Relaxed structures from a DFT study of Mn on S's site in free-standing monolayer 2H-WS2

They can include metastable forms and reference structures, such as a clean host or a free molecule. Learned potentials proposed many of the starting structures, and made any amorphous part.

A slab (MnS71W36, charge +2, net moment 5 μB), relaxed in r2SCAN+rVV10:
108
Lattice="19.0199 0 0 -9.5099 16.4717 0 0 0 19" pbc="T T F"
S 0 1.825 7.591
S 3.19 1.836 7.663
S 6.347 1.837 7.731
S 9.51 1.835 7.743
S 12.674 1.837 7.731
S 15.831 1.836 7.663
S -1.604 4.584 7.68
S 1.605 4.584 7.68
S 4.763 4.585 7.736
S 7.928 4.582 7.747
S 11.093 4.582 7.747
S 14.258 4.585 7.736
S -3.18 7.317 7.743
S 0.001 7.323 7.733
S 3.181 7.317 7.743
S -1.589 10.062 7.742
S 1.59 10.062 7.742
S -6.35 12.811 7.742
S -3.172 12.807 7.738
S 0 12.807 7.74
S 3.173 12.807 7.738
S 6.351 12.811 7.742
S 9.51 12.805 7.743
S -7.953 15.55 7.692
S 7.953 15.55 7.692
S -4.754 15.551 7.722
S -1.584 15.557 7.734
S 1.585 15.557 7.734
S 4.755 15.551 7.722
S 6.346 7.326 7.753
S 9.51 7.325 7.756
S 12.675 7.326 7.753
S -4.762 10.064 7.752
S 4.763 10.064 7.752
S 7.928 10.067 7.755
S 11.093 10.067 7.755
W 0 0.069 9.22
W -1.55 2.713 9.167
W 1.551 2.713 9.166
W 3.14 0.019 9.251
W 6.335 0.005 9.291
W 9.51 0 9.3
W 12.686 0.005 9.291
W 15.881 0.019 9.251
W 4.743 2.744 9.283
W 7.922 2.749 9.306
W 11.099 2.749 9.306
W 14.278 2.744 9.284
W 0.001 5.456 9.258
W 3.171 5.478 9.297
W 6.342 5.492 9.312
W 9.51 5.492 9.317
W 12.679 5.492 9.312
W 15.85 5.478 9.297
W -1.588 8.227 9.303
W 1.589 8.227 9.303
W 4.757 8.232 9.317
W 7.927 8.239 9.321
W 11.094 8.239 9.321
W 14.264 8.232 9.317
W -6.345 10.988 9.315
W -3.172 10.981 9.308
W 0.001 10.974 9.304
W 3.173 10.981 9.308
W 6.346 10.988 9.315
W 9.51 10.985 9.318
W -4.761 13.728 9.297
W -1.588 13.728 9.3
W 1.589 13.728 9.3
W 4.762 13.728 9.297
W 7.938 13.743 9.299
W 11.082 13.743 9.299
S 3.097 1.826 10.805
S 15.924 1.826 10.805
S -1.542 4.505 10.835
S 1.544 4.505 10.835
S 0.001 7.286 10.846
S -7.961 15.633 10.819
S -4.786 15.576 10.837
S 4.786 15.576 10.837
S 7.962 15.633 10.819
S 6.323 1.829 10.858
S 9.51 1.828 10.867
S 12.698 1.829 10.858
S 4.751 4.563 10.861
S 7.923 4.573 10.877
S 11.098 4.573 10.877
S 14.27 4.563 10.862
S -3.163 7.306 10.869
S 3.165 7.306 10.869
S 6.34 7.319 10.882
S 9.51 7.32 10.885
S 12.681 7.319 10.882
S -4.755 10.069 10.876
S -1.584 10.059 10.868
S 1.585 10.059 10.868
S 4.756 10.069 10.876
S 7.925 10.074 10.884
S 11.096 10.074 10.884
S -6.348 12.834 10.867
S -3.174 12.819 10.865
S 0 12.811 10.862
S 3.175 12.819 10.865
S 6.349 12.834 10.867
S 9.51 12.828 10.872
S -1.593 15.56 10.86
S 1.594 15.56 10.86
Mn 0.001 2.548 11.409

A slab (MnS71W36, net moment 3 μB), relaxed in r2SCAN+rVV10:
108
Lattice="19.0199 0 0 -9.5099 16.4717 0 0 0 19" pbc="T T F"
S 0 1.83 7.759
S 3.199 1.821 7.812
S 15.825 1.823 7.815
S -1.591 4.602 7.815
S 1.592 4.605 7.812
S -7.904 15.537 7.813
S 7.904 15.537 7.813
S 6.346 1.834 7.885
S 9.511 1.833 7.899
S 12.675 1.834 7.885
S 4.761 4.579 7.88
S 7.928 4.577 7.901
S 11.094 4.577 7.901
S 14.26 4.578 7.881
S -3.176 7.323 7.886
S 0 7.339 7.869
S 3.177 7.324 7.885
S 6.343 7.321 7.901
S 9.511 7.32 7.906
S 12.678 7.321 7.901
S -4.757 10.064 7.9
S -1.587 10.07 7.892
S 1.588 10.07 7.891
S 4.758 10.064 7.899
S 7.926 10.063 7.901
S 11.095 10.063 7.902
S -6.34 12.804 7.886
S -3.167 12.807 7.892
S 0 12.811 7.894
S 3.168 12.807 7.891
S 6.341 12.804 7.885
S 9.511 12.804 7.881
S -4.738 15.547 7.869
S 4.739 15.547 7.869
S -1.579 15.556 7.891
S 1.581 15.556 7.891
W 0 0.018 9.323
W -1.567 2.735 9.327
W 1.572 2.737 9.321
W 3.16 0.006 9.393
W 6.338 0.002 9.444
W 12.683 0.002 9.445
W 15.861 0.006 9.394
W 4.739 2.742 9.429
W 14.282 2.742 9.43
W -3.159 5.478 9.43
W 0 5.478 9.394
W 3.16 5.478 9.429
W -1.585 8.233 9.445
W 1.586 8.232 9.445
W -7.93 13.742 9.43
W -4.758 13.728 9.445
W 4.759 13.728 9.444
W 7.931 13.742 9.429
W 9.51 0 9.458
W 7.921 2.745 9.46
W 11.1 2.744 9.46
W 6.337 5.488 9.458
W 9.511 5.489 9.467
W 12.685 5.488 9.459
W -4.752 8.232 9.461
W 4.753 8.232 9.46
W 7.925 8.236 9.467
W 11.096 8.236 9.467
W -6.341 10.985 9.461
W -3.17 10.981 9.458
W 0 10.98 9.456
W 3.171 10.981 9.458
W 6.342 10.985 9.46
W 9.51 10.986 9.459
W -1.586 13.727 9.456
W 1.587 13.727 9.455
S 3.089 1.823 10.954
S 6.316 1.83 11.008
S 9.511 1.829 11.022
S 12.705 1.83 11.008
S 15.931 1.823 10.956
S -1.538 4.508 10.956
S 1.539 4.507 10.954
S 4.735 4.564 11.002
S 7.919 4.572 11.025
S 11.102 4.572 11.025
S 14.286 4.563 11.003
S -3.157 7.3 11.008
S 0.001 7.293 10.988
S 3.158 7.299 11.007
S 6.334 7.316 11.025
S 9.51 7.32 11.03
S 12.686 7.316 11.026
S -4.754 10.066 11.022
S -1.583 10.058 11.016
S 1.585 10.058 11.016
S 4.755 10.066 11.022
S 7.926 10.073 11.025
S 11.095 10.073 11.025
S -6.352 12.832 11.008
S -3.176 12.816 11.016
S 0.001 12.811 11.018
S 3.177 12.816 11.016
S 6.353 12.832 11.007
S 9.51 12.835 11.002
S -7.96 15.632 10.955
S -4.779 15.571 10.987
S -1.592 15.56 11.016
S 1.593 15.559 11.016
S 4.78 15.57 10.987
S 7.961 15.63 10.954
Mn 0.015 1.827 11.241

A slab (MnS71W36, net moment 5 μB), relaxed in r2SCAN+rVV10:
108
Lattice="19.0199 0 0 -9.5099 16.4717 0 0 0 19" pbc="T T F"
S -0.004 1.833 7.7
S 3.199 1.821 7.749
S 15.818 1.826 7.734
S -1.597 4.603 7.736
S 1.591 4.6 7.747
S 7.909 15.54 7.748
S 6.345 1.834 7.814
S 9.508 1.832 7.825
S 12.67 1.833 7.808
S 4.761 4.578 7.812
S 7.926 4.577 7.829
S 11.09 4.578 7.825
S 14.255 4.581 7.803
S -3.177 7.327 7.809
S 0 7.333 7.8
S 3.177 7.321 7.815
S 6.342 7.322 7.83
S 9.509 7.322 7.834
S 12.676 7.324 7.826
S -4.758 10.066 7.826
S -1.586 10.069 7.818
S 1.588 10.068 7.819
S 4.758 10.064 7.829
S 7.926 10.065 7.831
S 11.094 10.066 7.83
S -6.342 12.806 7.816
S -3.167 12.807 7.819
S 0.001 12.81 7.821
S 3.169 12.807 7.819
S 6.343 12.806 7.815
S 9.511 12.806 7.814
S -7.906 15.539 7.752
S -4.738 15.546 7.797
S 4.743 15.549 7.798
S -1.58 15.555 7.818
S 1.581 15.555 7.817
W 17.43 2.743 9.238
W 0.006 0.021 9.264
W 3.166 0.003 9.33
W 15.867 0.01 9.324
W 1.577 2.73 9.259
W 0.001 5.469 9.324
W 6.339 0.001 9.373
W 9.511 0 9.384
W 12.682 0.003 9.37
W 4.744 2.742 9.362
W 7.922 2.744 9.388
W 11.098 2.745 9.384
W 14.275 2.742 9.352
W -3.162 5.482 9.352
W 3.161 5.476 9.361
W 6.337 5.488 9.388
W 9.509 5.49 9.394
W 12.681 5.49 9.382
W -4.753 8.233 9.386
W -1.587 8.231 9.371
W 1.585 8.231 9.373
W 4.753 8.232 9.389
W 7.924 8.237 9.396
W 11.095 8.237 9.394
W -6.341 10.985 9.389
W -3.17 10.98 9.385
W 0.001 10.979 9.383
W 3.171 10.98 9.386
W 6.342 10.985 9.39
W 9.51 10.986 9.389
W -7.929 13.74 9.365
W -4.756 13.727 9.374
W -1.585 13.726 9.382
W 1.587 13.727 9.382
W 4.758 13.729 9.373
W 7.932 13.742 9.363
S 3.1 1.817 10.903
S 6.32 1.829 10.937
S 9.512 1.829 10.948
S 12.702 1.831 10.933
S 15.925 1.832 10.878
S -1.549 4.504 10.878
S 1.542 4.509 10.888
S 4.738 4.565 10.933
S 11.102 4.572 10.95
S 14.283 4.565 10.924
S -3.159 7.3 10.934
S -0.002 7.289 10.914
S 3.157 7.3 10.938
S -4.753 10.065 10.949
S -1.583 10.057 10.942
S 1.584 10.057 10.944
S -6.349 12.83 10.939
S -3.174 12.815 10.943
S 0.001 12.811 10.944
S 3.176 12.817 10.943
S 6.35 12.833 10.938
S 9.51 12.833 10.935
S -7.949 15.629 10.904
S -4.772 15.567 10.919
S -1.589 15.558 10.942
S 1.593 15.559 10.941
S 4.781 15.574 10.913
S 7.959 15.628 10.889
S 7.92 4.572 10.953
S 6.335 7.317 10.954
S 9.51 7.32 10.958
S 12.686 7.316 10.951
S 4.754 10.067 10.951
S 7.925 10.073 10.955
S 11.095 10.072 10.954
Mn 0.279 1.684 11.3

A slab (MnS71W36, charge +1, net moment 4 μB), relaxed in r2SCAN+rVV10:
108
Lattice="19.0199 0 0 -9.5099 16.4717 0 0 0 19" pbc="T T F"
S 0.001 1.839 7.685
S 3.212 1.818 7.727
S 15.811 1.82 7.728
S 6.354 1.832 7.803
S 9.511 1.831 7.817
S 12.668 1.832 7.803
S -1.597 4.593 7.754
S 1.597 4.596 7.751
S 4.765 4.587 7.807
S 7.93 4.583 7.824
S 11.092 4.583 7.824
S 14.257 4.587 7.809
S -3.179 7.316 7.827
S 0 7.324 7.814
S 3.18 7.317 7.825
S 6.346 7.329 7.834
S 9.511 7.33 7.838
S 12.676 7.329 7.835
S -4.762 10.065 7.839
S -1.589 10.059 7.83
S 1.589 10.059 7.829
S 4.763 10.066 7.837
S 7.929 10.072 7.841
S 11.092 10.072 7.842
S -6.352 12.813 7.828
S -3.172 12.801 7.824
S 0 12.801 7.824
S 3.173 12.801 7.823
S 6.353 12.812 7.827
S 9.511 12.814 7.831
S -4.747 15.543 7.799
S -1.581 15.549 7.812
S 1.582 15.549 7.812
S 4.748 15.543 7.798
S -7.951 15.558 7.776
S 7.952 15.557 7.775
W 1.597 2.716 9.238
W 17.426 2.711 9.241
W 3.154 0.017 9.327
W 15.866 0.017 9.326
W -0.002 0.085 9.302
W 0 5.459 9.334
W 6.339 0.001 9.366
W 12.682 0.001 9.366
W 4.751 2.744 9.351
W 7.925 2.746 9.379
W 11.096 2.746 9.379
W 14.271 2.743 9.352
W 3.17 5.471 9.37
W 6.342 5.491 9.387
W 9.511 5.493 9.393
W 12.679 5.491 9.388
W 15.852 5.471 9.372
W -1.587 8.221 9.387
W 1.587 8.221 9.386
W 4.757 8.232 9.398
W 7.927 8.241 9.403
W 11.095 8.241 9.404
W 14.265 8.231 9.4
W -6.344 10.99 9.402
W -3.172 10.977 9.395
W 0 10.972 9.39
W 3.172 10.977 9.393
W 6.345 10.99 9.4
W 9.51 10.991 9.404
W -4.76 13.728 9.38
W -1.586 13.723 9.383
W 1.587 13.723 9.382
W 4.761 13.728 9.379
W -7.935 13.752 9.384
W 7.936 13.752 9.383
W 0 16.47 9.377
S 3.118 1.825 10.881
S 6.326 1.829 10.928
S 9.511 1.827 10.941
S 12.695 1.828 10.929
S 15.902 1.824 10.882
S -1.541 4.486 10.908
S 1.544 4.491 10.906
S 4.751 4.559 10.932
S 14.27 4.559 10.934
S -3.163 7.295 10.949
S 0.001 7.28 10.928
S 3.165 7.295 10.947
S -3.174 12.817 10.948
S 0.001 12.81 10.947
S 3.175 12.817 10.947
S -7.958 15.65 10.899
S -4.777 15.575 10.916
S -1.591 15.559 10.938
S 1.592 15.559 10.937
S 4.778 15.575 10.915
S 7.956 15.648 10.899
S 7.924 4.57 10.95
S 11.097 4.569 10.951
S 6.339 7.315 10.96
S 9.51 7.32 10.965
S 12.682 7.315 10.962
S -4.755 10.067 10.961
S -1.583 10.053 10.953
S 1.585 10.053 10.952
S 4.756 10.067 10.96
S 7.926 10.075 10.967
S 11.095 10.075 10.968
S -6.349 12.838 10.952
S 6.349 12.837 10.95
S 9.51 12.839 10.955
Mn 0.016 2.387 11.315

A slab (MnS71W36, charge +1, net moment 6 μB), relaxed in r2SCAN+rVV10:
108
Lattice="19.0199 0 0 -9.5099 16.4717 0 0 0 19" pbc="T T F"
S -0.001 1.837 7.61
S 3.222 1.823 7.651
S 6.359 1.832 7.733
S 9.511 1.831 7.749
S 12.662 1.832 7.735
S 15.798 1.823 7.652
S -1.598 4.595 7.694
S 1.597 4.593 7.695
S 4.768 4.59 7.741
S 14.252 4.59 7.743
S -4.745 15.541 7.729
S -1.58 15.546 7.744
S 1.581 15.547 7.745
S 4.746 15.541 7.731
S -7.956 15.56 7.718
S 7.957 15.561 7.719
S 7.931 4.585 7.758
S 11.089 4.585 7.758
S -3.18 7.318 7.762
S 0 7.316 7.758
S 3.18 7.318 7.762
S 6.347 7.332 7.771
S 9.51 7.333 7.776
S 12.674 7.332 7.772
S -4.763 10.066 7.776
S -1.588 10.055 7.769
S 1.589 10.055 7.768
S 4.764 10.066 7.776
S 7.93 10.075 7.781
S 11.091 10.075 7.781
S -6.354 12.814 7.765
S -3.171 12.798 7.759
S 0.001 12.797 7.759
S 3.172 12.798 7.759
S 6.354 12.815 7.765
S 9.51 12.817 7.772
W 1.611 2.686 9.157
W 17.408 2.69 9.156
W 3.159 0.017 9.258
W 6.341 0 9.296
W 12.68 0.001 9.298
W 15.863 0.018 9.26
W 0.003 0.104 9.253
W 4.756 2.741 9.281
W 7.926 2.746 9.312
W 11.094 2.746 9.313
W 14.264 2.742 9.282
W 0 5.453 9.28
W 3.174 5.473 9.302
W 6.345 5.492 9.322
W 9.51 5.495 9.329
W 12.675 5.492 9.323
W 15.846 5.474 9.303
W -1.587 8.219 9.327
W 1.588 8.219 9.326
W 4.757 8.232 9.336
W 7.927 8.243 9.342
W 11.094 8.243 9.342
W 14.264 8.232 9.337
W -6.345 10.991 9.34
W -3.171 10.976 9.332
W 0 10.97 9.328
W 3.172 10.976 9.332
W 6.346 10.992 9.34
W 9.51 10.994 9.344
W -4.758 13.728 9.313
W -1.586 13.722 9.316
W 1.587 13.722 9.317
W 4.759 13.728 9.314
W -7.935 13.755 9.323
W 7.936 13.755 9.323
W 0 16.468 9.309
S 3.129 1.819 10.817
S 15.893 1.82 10.817
S -1.557 4.482 10.844
S 1.558 4.481 10.843
S -4.774 15.575 10.848
S 4.776 15.575 10.849
S -7.951 15.652 10.84
S 7.954 15.653 10.839
S 6.328 1.827 10.86
S 9.51 1.826 10.874
S 12.692 1.828 10.862
S 4.754 4.557 10.864
S 7.924 4.569 10.885
S 11.095 4.569 10.886
S 14.266 4.558 10.865
S -3.165 7.293 10.887
S 0.001 7.276 10.87
S 3.166 7.293 10.886
S 6.34 7.315 10.898
S 9.51 7.321 10.902
S 12.68 7.315 10.898
S -4.756 10.068 10.899
S -1.584 10.052 10.892
S 1.585 10.052 10.891
S 4.757 10.067 10.898
S 7.925 10.077 10.907
S 11.095 10.077 10.907
S -6.346 12.84 10.888
S -3.173 12.817 10.883
S 0 12.809 10.882
S 3.174 12.817 10.884
S 6.347 12.84 10.888
S 9.51 12.843 10.896
S -1.591 15.559 10.87
S 1.591 15.559 10.871
Mn 0.001 2.52 11.39

A slab (MnS71W36, charge +1, net moment 4 μB), relaxed in HSE06:
108
Lattice="18.9535 0 0 -9.4768 16.4142 0 0 0 19" pbc="T T F"
S 0 1.833 7.655
S 3.198 1.817 7.693
S 15.757 1.818 7.694
S -1.592 4.575 7.719
S 1.592 4.578 7.717
S -7.925 15.504 7.739
S 7.925 15.503 7.738
S 6.33 1.827 7.764
S 9.477 1.826 7.776
S 12.624 1.827 7.764
S 4.748 4.571 7.769
S 7.902 4.567 7.783
S 11.053 4.567 7.784
S 14.207 4.571 7.771
S -3.168 7.29 7.786
S 0 7.297 7.775
S 3.168 7.291 7.785
S 6.323 7.303 7.793
S 9.477 7.304 7.797
S 12.631 7.303 7.794
S -4.746 10.03 7.796
S -1.583 10.024 7.788
S 1.583 10.025 7.787
S 4.746 10.031 7.795
S 7.901 10.037 7.8
S 11.053 10.037 7.8
S -6.33 12.769 7.787
S -3.161 12.758 7.782
S 0 12.758 7.782
S 3.161 12.758 7.781
S 6.331 12.769 7.786
S 9.477 12.77 7.791
S -4.731 15.49 7.759
S -1.576 15.496 7.771
S 1.576 15.496 7.771
S 4.731 15.491 7.758
W 1.593 2.704 9.203
W 17.363 2.7 9.206
W 3.144 0.017 9.285
W 6.317 0.002 9.321
W 9.477 -0.001 9.331
W 12.637 0.002 9.321
W 15.809 0.017 9.285
W -0.002 0.082 9.261
W 4.735 2.735 9.31
W 7.897 2.737 9.334
W 11.057 2.737 9.335
W 14.219 2.734 9.311
W 0 5.44 9.294
W 3.159 5.453 9.327
W 6.32 5.472 9.342
W 9.477 5.475 9.348
W 12.634 5.472 9.344
W 15.796 5.453 9.329
W -1.581 8.194 9.341
W 1.581 8.194 9.34
W -3.161 10.94 9.348
W 0 10.935 9.343
W 3.161 10.94 9.347
W -7.908 13.704 9.339
W -4.744 13.681 9.334
W -1.581 13.676 9.336
W 1.581 13.676 9.335
W 4.744 13.681 9.333
W 7.908 13.704 9.339
W 4.74 8.204 9.352
W 7.899 8.212 9.357
W 11.056 8.212 9.358
W 14.215 8.203 9.353
W -6.323 10.952 9.355
W 6.323 10.952 9.354
W 9.477 10.954 9.358
S 3.112 1.817 10.838
S 15.841 1.816 10.839
S 6.306 1.822 10.88
S 9.477 1.821 10.892
S 12.648 1.821 10.881
S -1.541 4.479 10.86
S 1.543 4.481 10.859
S 4.736 4.545 10.885
S 14.218 4.545 10.887
S 7.896 4.555 10.901
S 11.058 4.554 10.901
S -3.153 7.272 10.899
S 0 7.257 10.879
S 3.154 7.273 10.898
S 6.317 7.291 10.91
S 9.477 7.295 10.914
S 12.637 7.291 10.911
S -4.739 10.033 10.91
S -1.578 10.02 10.902
S 1.579 10.02 10.901
S 4.739 10.033 10.909
S 7.897 10.04 10.917
S 11.056 10.04 10.917
S -6.325 12.792 10.901
S -3.163 12.773 10.897
S 0 12.766 10.895
S 3.163 12.772 10.896
S 6.325 12.792 10.9
S 9.477 12.793 10.907
S -4.759 15.52 10.867
S -1.585 15.505 10.887
S 1.585 15.505 10.887
S 4.759 15.52 10.867
S -7.926 15.591 10.853
S 7.924 15.59 10.853
Mn 0.01 2.338 11.345

A slab (MnS71W36, net moment 3 μB), relaxed in HSE06:
108
Lattice="18.9535 0 0 -9.4768 16.4142 0 0 0 19" pbc="T T F"
S 0 1.824 7.732
S 3.188 1.816 7.778
S 6.324 1.828 7.848
S 12.629 1.827 7.846
S 15.767 1.816 7.777
S -1.587 4.588 7.777
S 1.587 4.588 7.777
S 4.745 4.563 7.843
S 14.208 4.563 7.842
S -3.165 7.299 7.846
S 0 7.313 7.831
S 3.166 7.299 7.847
S -6.318 12.759 7.847
S 6.319 12.759 7.846
S 9.477 12.759 7.843
S -7.876 15.482 7.778
S -4.723 15.493 7.832
S 4.723 15.493 7.831
S 7.877 15.481 7.777
S 9.476 1.826 7.86
S 7.9 4.561 7.863
S 11.054 4.561 7.862
S 6.321 7.296 7.863
S 9.477 7.295 7.868
S 12.633 7.296 7.862
S -4.741 10.03 7.86
S -1.581 10.035 7.852
S 1.582 10.035 7.852
S 4.741 10.029 7.86
S 7.898 10.028 7.862
S 11.056 10.028 7.863
S -3.156 12.763 7.853
S 0 12.767 7.856
S 3.156 12.762 7.852
S -1.575 15.502 7.853
S 1.575 15.502 7.852
W 0.001 0.011 9.284
W -1.57 2.73 9.285
W 1.57 2.73 9.284
W 3.149 0.006 9.354
W 6.316 0.002 9.402
W 9.477 0 9.415
W 12.638 0.002 9.4
W 15.806 0.006 9.353
W 4.725 2.733 9.389
W 7.894 2.735 9.417
W 11.06 2.735 9.416
W 14.229 2.733 9.386
W -3.15 5.461 9.387
W 0 5.459 9.353
W 3.15 5.461 9.388
W 6.315 5.469 9.416
W 9.477 5.47 9.424
W 12.639 5.469 9.415
W -4.736 8.204 9.417
W -1.58 8.204 9.401
W 1.58 8.204 9.401
W 4.736 8.204 9.417
W 7.897 8.207 9.424
W 11.057 8.207 9.424
W -6.319 10.946 9.417
W -3.159 10.942 9.415
W 0 10.942 9.412
W 3.16 10.943 9.415
W 6.32 10.946 9.417
W 9.477 10.946 9.416
W -7.902 13.691 9.388
W -4.741 13.679 9.402
W -1.58 13.679 9.413
W 1.581 13.679 9.412
W 4.741 13.679 9.401
W 7.902 13.691 9.387
S 3.086 1.818 10.912
S 15.868 1.818 10.91
S -1.538 4.499 10.911
S 1.538 4.5 10.911
S 0 7.269 10.94
S -4.761 15.515 10.941
S 4.761 15.516 10.939
S -7.928 15.568 10.912
S 7.929 15.568 10.911
S 6.296 1.823 10.961
S 9.477 1.823 10.974
S 12.658 1.823 10.96
S 4.72 4.549 10.956
S 14.233 4.549 10.954
S 7.891 4.556 10.978
S 11.063 4.556 10.977
S -3.147 7.276 10.96
S 3.148 7.276 10.961
S 6.312 7.291 10.978
S 9.477 7.295 10.983
S 12.642 7.291 10.977
S -4.737 10.031 10.974
S -1.578 10.023 10.968
S 1.579 10.024 10.968
S 4.738 10.031 10.974
S 7.898 10.037 10.978
S 11.056 10.037 10.978
S -6.328 12.785 10.961
S -3.164 12.771 10.968
S 0.001 12.767 10.97
S 3.165 12.771 10.968
S 6.329 12.786 10.96
S 9.477 12.787 10.955
S -1.586 15.505 10.968
S 1.587 15.505 10.968
Mn 0 1.824 11.268

A slab (MnS71W36, net moment 5 μB), relaxed in HSE06:
108
Lattice="18.9535 0 0 -9.4768 16.4142 0 0 0 19" pbc="T T F"
S -0.001 1.825 7.683
S 3.185 1.817 7.728
S 15.759 1.815 7.704
S -1.589 4.593 7.705
S 1.589 4.579 7.727
S -7.881 15.486 7.731
S 7.887 15.486 7.728
S 6.323 1.827 7.785
S 9.475 1.825 7.793
S 12.626 1.825 7.776
S 4.745 4.563 7.785
S 7.898 4.561 7.798
S 11.051 4.562 7.793
S 14.206 4.565 7.772
S -3.165 7.302 7.778
S 0.003 7.306 7.771
S 3.166 7.294 7.788
S 6.32 7.296 7.801
S 9.476 7.297 7.803
S 12.632 7.299 7.794
S -4.741 10.031 7.794
S -1.579 10.034 7.787
S 1.584 10.032 7.79
S 4.743 10.029 7.799
S 7.898 10.029 7.801
S 11.055 10.03 7.799
S -6.32 12.762 7.786
S -3.156 12.762 7.787
S 0.002 12.765 7.79
S 3.16 12.761 7.789
S 6.323 12.761 7.788
S 9.478 12.761 7.786
S -4.724 15.493 7.769
S -1.574 15.501 7.787
S 1.577 15.5 7.786
S 4.729 15.493 7.77
W 0.005 0.019 9.244
W 1.571 2.721 9.241
W 17.36 2.739 9.2
W 3.156 0.003 9.301
W 6.318 0 9.338
W 9.478 -0.001 9.348
W 12.638 0.002 9.335
W 15.812 0.007 9.293
W 4.73 2.733 9.331
W 11.059 2.735 9.348
W 14.223 2.732 9.316
W -3.152 5.464 9.317
W 0.003 5.451 9.294
W 3.152 5.458 9.332
W 12.637 5.471 9.345
W -4.736 8.205 9.349
W -1.58 8.203 9.336
W 1.58 8.202 9.34
W -3.158 10.942 9.349
W 0.002 10.94 9.347
W -7.9 13.689 9.333
W -4.739 13.679 9.339
W -1.578 13.678 9.346
W 1.582 13.678 9.347
W 4.742 13.68 9.34
W 7.905 13.692 9.333
W 7.895 2.735 9.352
W 6.316 5.469 9.354
W 9.477 5.471 9.358
W 4.737 8.203 9.356
W 7.897 8.208 9.361
W 11.057 8.208 9.358
W -6.318 10.946 9.353
W 3.16 10.942 9.352
W 6.321 10.946 9.356
W 9.478 10.946 9.355
S 15.864 1.826 10.841
S -1.547 4.494 10.841
S 3.102 1.811 10.867
S 6.302 1.821 10.899
S 9.479 1.822 10.907
S 12.656 1.824 10.892
S 1.54 4.5 10.859
S 4.725 4.549 10.897
S 14.231 4.55 10.883
S 7.895 4.556 10.913
S 11.063 4.556 10.909
S -3.149 7.276 10.893
S -0.002 7.265 10.877
S 3.148 7.277 10.901
S 6.314 7.291 10.916
S 9.479 7.294 10.918
S 12.642 7.29 10.909
S -4.736 10.03 10.908
S -1.577 10.022 10.902
S 1.578 10.023 10.905
S 4.738 10.031 10.913
S 7.899 10.036 10.917
S 11.058 10.036 10.914
S -6.324 12.783 10.9
S -3.161 12.769 10.903
S 0.002 12.766 10.904
S 3.165 12.771 10.905
S 6.327 12.785 10.902
S 9.478 12.784 10.899
S -4.752 15.511 10.882
S -1.583 15.503 10.902
S 1.588 15.505 10.901
S 4.762 15.518 10.876
S -7.916 15.562 10.868
S 7.926 15.568 10.86
Mn 0.196 1.723 11.317

A slab (MnS71W36, charge -1, net moment 4 μB), relaxed in r2SCAN+rVV10:
108
Lattice="19.0199 0 0 -9.5099 16.4717 0 0 0 19" pbc="T T F"
S 0.003 1.835 7.774
S 3.228 1.813 7.792
S 15.803 1.81 7.804
S -1.585 4.588 7.821
S 1.597 4.619 7.799
S 7.894 15.54 7.813
S -7.912 15.556 7.825
S 6.361 1.83 7.867
S 9.513 1.83 7.886
S 12.667 1.828 7.873
S 4.773 4.585 7.861
S 7.936 4.58 7.887
S 11.098 4.578 7.892
S 14.263 4.578 7.876
S -3.174 7.317 7.885
S -0.001 7.331 7.865
S 3.18 7.331 7.871
S 6.349 7.33 7.89
S 9.516 7.327 7.9
S 12.681 7.324 7.899
S -4.758 10.065 7.9
S -1.59 10.065 7.889
S 1.584 10.068 7.884
S 4.758 10.068 7.891
S 7.93 10.072 7.897
S 11.096 10.071 7.902
S -6.346 12.813 7.888
S -3.17 12.803 7.888
S -0.004 12.805 7.887
S 3.161 12.802 7.882
S 6.338 12.807 7.879
S 9.511 12.817 7.884
S -4.737 15.544 7.86
S -1.579 15.549 7.88
S 1.574 15.549 7.879
S 4.725 15.538 7.854
W 18.988 0.031 9.344
W 1.623 2.744 9.292
W 17.416 2.697 9.33
W 3.176 0.02 9.388
W 6.343 0 9.432
W 15.834 -0.001 9.39
W 4.759 2.741 9.406
W 7.928 2.744 9.446
W 11.097 2.742 9.449
W 14.269 2.732 9.419
W -3.155 5.47 9.427
W 0.012 5.472 9.389
W 3.169 5.486 9.408
W 6.345 5.492 9.441
W -1.582 8.228 9.442
W 1.586 8.231 9.435
W 4.755 8.236 9.449
W 3.168 10.978 9.45
W -4.756 13.73 9.442
W -1.587 13.723 9.449
W 1.581 13.722 9.446
W 4.748 13.724 9.436
W 7.921 13.747 9.427
W -7.932 13.756 9.433
W -0.001 16.468 9.446
W 3.163 16.467 9.432
W 9.515 5.492 9.457
W 12.686 5.487 9.452
W -4.749 8.231 9.459
W 7.928 8.242 9.459
W 11.099 8.24 9.464
W -6.341 10.991 9.461
W -3.17 10.979 9.457
W -0.002 10.976 9.45
W 6.34 10.988 9.454
W 9.511 10.995 9.457
S 3.112 1.838 10.945
S -1.536 4.485 10.948
S 1.563 4.499 10.939
S 6.324 1.83 10.993
S 9.51 1.827 11.01
S 12.695 1.823 10.998
S 15.903 1.807 10.962
S 4.744 4.565 10.978
S 7.922 4.573 11.01
S 11.103 4.57 11.015
S 14.285 4.555 10.993
S -3.153 7.292 11.005
S 0.005 7.285 10.981
S 3.162 7.299 10.995
S 6.337 7.318 11.012
S 9.512 7.322 11.022
S 12.688 7.315 11.021
S -4.753 10.066 11.021
S -1.583 10.054 11.013
S 1.584 10.054 11.008
S 4.753 10.066 11.013
S 7.925 10.078 11.019
S 11.094 10.078 11.023
S -6.352 12.841 11.007
S -3.175 12.816 11.012
S -0.002 12.808 11.011
S 3.17 12.812 11.007
S 6.344 12.833 11.002
S 9.506 12.846 11.001
S -4.772 15.575 10.98
S -1.591 15.558 11.006
S 1.586 15.555 11.005
S 4.76 15.562 10.981
S 7.933 15.632 10.963
S -7.961 15.652 10.955
Mn 0.03 1.861 11.226
